Relaxed structures: Hf5CoZn4

In Hf5CoZn4, every Hf atom was replaced by Ti, Mn or Nb. Each began in the structure of Hf5CoZn4, and the atoms and the lattice relaxed within its symmetry.

Hf5CoZn4 (P4/mmm), relaxed in PBEsol (our DFT code):
{"group": "P4/mmm", "cell": {"a": 3.21, "c": 16.334}, "sites": [["Co", "1d", 0.5, 0.5, 0.5], ["Hf", "1a", 0, 0, 0], ["Hf", "2g", 0, 0, 0.2042], ["Hf", "2g", 0, 0, 0.4087], ["Zn", "2h", 0.5, 0.5, 0.1019], ["Zn", "2h", 0.5, 0.5, 0.3057]]}

Hf5CoZn4 (P4/mmm), relaxed in LDA (VASP):
{"group": "P4/mmm", "cell": {"a": 3.177, "c": 16.134}, "sites": [["Co", "1d", 0.5, 0.5, 0.5], ["Hf", "1a", 0, 0, 0], ["Hf", "2g", 0, 0, 0.2044], ["Hf", "2g", 0, 0, 0.4089], ["Zn", "2h", 0.5, 0.5, 0.1021], ["Zn", "2h", 0.5, 0.5, 0.306]]}

Hf5CoZn4 (P4/mmm), relaxed in r2SCAN+rVV10 (our DFT code):
{"group": "P4/mmm", "cell": {"a": 3.22, "c": 16.366}, "sites": [["Co", "1d", 0.5, 0.5, 0.5], ["Hf", "1a", 0, 0, 0], ["Hf", "2g", 0, 0, 0.2042], ["Hf", "2g", 0, 0, 0.4083], ["Zn", "2h", 0.5, 0.5, 0.1019], ["Zn", "2h", 0.5, 0.5, 0.3057]]}

Hf5CoZn4 (P4/mmm), relaxed in HSE06 (our DFT code):
{"group": "P4/mmm", "cell": {"a": 3.252, "c": 16.493}, "sites": [["Co", "1d", 0.5, 0.5, 0.5], ["Hf", "1a", 0, 0, 0], ["Hf", "2g", 0, 0, 0.2045], ["Hf", "2g", 0, 0, 0.4094], ["Zn", "2h", 0.5, 0.5, 0.1019], ["Zn", "2h", 0.5, 0.5, 0.3062]]}

Ti5CoZn4 (P4/mmm), relaxed in PBEsol (our DFT code):
{"group": "P4/mmm", "cell": {"a": 3.033, "c": 15.686}, "sites": [["Co", "1d", 0.5, 0.5, 0.5], ["Ti", "1a", 0, 0, 0], ["Ti", "2g", 0, 0, 0.2054], ["Ti", "2g", 0, 0, 0.4106], ["Zn", "2h", 0.5, 0.5, 0.1025], ["Zn", "2h", 0.5, 0.5, 0.3077]]}

Ti5CoZn4 (P4/mmm), relaxed in r2SCAN+rVV10 (our DFT code):
{"group": "P4/mmm", "cell": {"a": 3.051, "c": 15.655}, "sites": [["Co", "1d", 0.5, 0.5, 0.5], ["Ti", "1a", 0, 0, 0], ["Ti", "2g", 0, 0, 0.2052], ["Ti", "2g", 0, 0, 0.4098], ["Zn", "2h", 0.5, 0.5, 0.1024], ["Zn", "2h", 0.5, 0.5, 0.3075]]}

Ti5CoZn4 (P4/mmm), relaxed in HSE06 (our DFT code):
{"group": "P4/mmm", "cell": {"a": 3.072, "c": 15.659}, "sites": [["Co", "1d", 0.5, 0.5, 0.5], ["Ti", "1a", 0, 0, 0], ["Ti", "2g", 0, 0, 0.2055], ["Ti", "2g", 0, 0, 0.4107], ["Zn", "2h", 0.5, 0.5, 0.1022], ["Zn", "2h", 0.5, 0.5, 0.3082]]}

Mn5CoZn4 (P4/mmm), spin-polarized, relaxed in PBEsol (our DFT code):
{"group": "P4/mmm", "cell": {"a": 2.906, "c": 14.761}, "sites": [["Co", "1d", 0.5, 0.5, 0.5], ["Mn", "1a", 0, 0, 0], ["Mn", "2g", 0, 0, 0.2026], ["Mn", "2g", 0, 0, 0.4077], ["Zn", "2h", 0.5, 0.5, 0.1014], ["Zn", "2h", 0.5, 0.5, 0.3056]]}

Mn5CoZn4 (P4/mmm), spin-polarized, relaxed in r2SCAN+rVV10 (our DFT code):
{"group": "P4/mmm", "cell": {"a": 2.977, "c": 15.376}, "sites": [["Co", "1d", 0.5, 0.5, 0.5], ["Mn", "1a", 0, 0, 0], ["Mn", "2g", 0, 0, 0.2063], ["Mn", "2g", 0, 0, 0.4113], ["Zn", "2h", 0.5, 0.5, 0.1025], ["Zn", "2h", 0.5, 0.5, 0.3114]]}

Mn5CoZn4 (P4/mmm), spin-polarized, relaxed in HSE06 (our DFT code):
{"group": "P4/mmm", "cell": {"a": 3.096, "c": 15.652}, "sites": [["Co", "1d", 0.5, 0.5, 0.5], ["Mn", "1a", 0, 0, 0], ["Mn", "2g", 0, 0, 0.2063], ["Mn", "2g", 0, 0, 0.4124], ["Zn", "2h", 0.5, 0.5, 0.1019], ["Zn", "2h", 0.5, 0.5, 0.3119]]}

Nb5CoZn4 (P4/mmm), spin-polarized, relaxed in PBEsol (our DFT code):
{"group": "P4/mmm", "cell": {"a": 2.799, "c": 19.323}, "sites": [["Co", "1d", 0.5, 0.5, 0.5], ["Nb", "1a", 0, 0, 0], ["Nb", "2g", 0, 0, 0.2041], ["Nb", "2g", 0, 0, 0.4109], ["Zn", "2h", 0.5, 0.5, 0.102], ["Zn", "2h", 0.5, 0.5, 0.3062]]}

Nb5CoZn4 (P4/mmm), spin-polarized, relaxed in LDA (VASP):
{"group": "P4/mmm", "cell": {"a": 2.777, "c": 19.142}, "sites": [["Co", "1d", 0.5, 0.5, 0.5], ["Nb", "1a", 0, 0, 0], ["Nb", "2g", 0, 0, 0.2042], ["Nb", "2g", 0, 0, 0.4109], ["Zn", "2h", 0.5, 0.5, 0.102], ["Zn", "2h", 0.5, 0.5, 0.3063]]}

Nb5CoZn4 (P4/mmm), spin-polarized, relaxed in r2SCAN+rVV10 (our DFT code):
{"group": "P4/mmm", "cell": {"a": 2.844, "c": 19.117}, "sites": [["Co", "1d", 0.5, 0.5, 0.5], ["Nb", "1a", 0, 0, 0], ["Nb", "2g", 0, 0, 0.2049], ["Nb", "2g", 0, 0, 0.4103], ["Zn", "2h", 0.5, 0.5, 0.1022], ["Zn", "2h", 0.5, 0.5, 0.3063]]}

Nb5CoZn4 (P4/mmm), spin-polarized, relaxed in HSE06 (our DFT code):
{"group": "P4/mmm", "cell": {"a": 2.857, "c": 19.316}, "sites": [["Co", "1d", 0.5, 0.5, 0.5], ["Nb", "1a", 0, 0, 0], ["Nb", "2g", 0, 0, 0.2047], ["Nb", "2g", 0, 0, 0.4098], ["Zn", "2h", 0.5, 0.5, 0.1023], ["Zn", "2h", 0.5, 0.5, 0.3058]]}

Nb5CoZn4 (P4/mmm), held on the lattice of Hf5CoZn4, spin-polarized, relaxed in r2SCAN (our DFT code):
{"group": "P4/mmm", "cell": {"a": 3.23, "c": 16.451}, "sites": [["Co", "1d", 0.5, 0.5, 0.5], ["Nb", "1a", 0, 0, 0], ["Nb", "2g", 0, 0, 0.206], ["Nb", "2g", 0, 0, 0.4105], ["Zn", "2h", 0.5, 0.5, 0.103], ["Zn", "2h", 0.5, 0.5, 0.3096]]}

Nb5CoZn4 (P4/mmm), held on the lattice of Hf5CoZn4, spin-polarized, relaxed in PBEsol (our DFT code):
{"group": "P4/mmm", "cell": {"a": 3.21, "c": 16.334}, "sites": [["Co", "1d", 0.5, 0.5, 0.5], ["Nb", "1a", 0, 0, 0], ["Nb", "2g", 0, 0, 0.2092], ["Nb", "2g", 0, 0, 0.4137], ["Zn", "2h", 0.5, 0.5, 0.1045], ["Zn", "2h", 0.5, 0.5, 0.313]]}

Nb5CoZn4 (P4/mmm), held on the lattice of Hf5CoZn4, spin-polarized, relaxed in r2SCAN+rVV10 (our DFT code):
{"group": "P4/mmm", "cell": {"a": 3.22, "c": 16.367}, "sites": [["Co", "1d", 0.5, 0.5, 0.5], ["Nb", "1a", 0, 0, 0], ["Nb", "2g", 0, 0, 0.2058], ["Nb", "2g", 0, 0, 0.4102], ["Zn", "2h", 0.5, 0.5, 0.1029], ["Zn", "2h", 0.5, 0.5, 0.3093]]}

Nb5CoZn4 (P4/mmm), held on the lattice of Hf5CoZn4, spin-polarized, relaxed in HSE06 (our DFT code):
{"group": "P4/mmm", "cell": {"a": 3.253, "c": 16.488}, "sites": [["Co", "1d", 0.5, 0.5, 0.5], ["Nb", "1a", 0, 0, 0], ["Nb", "2g", 0, 0, 0.2052], ["Nb", "2g", 0, 0, 0.4111], ["Zn", "2h", 0.5, 0.5, 0.1027], ["Zn", "2h", 0.5, 0.5, 0.3096]]}
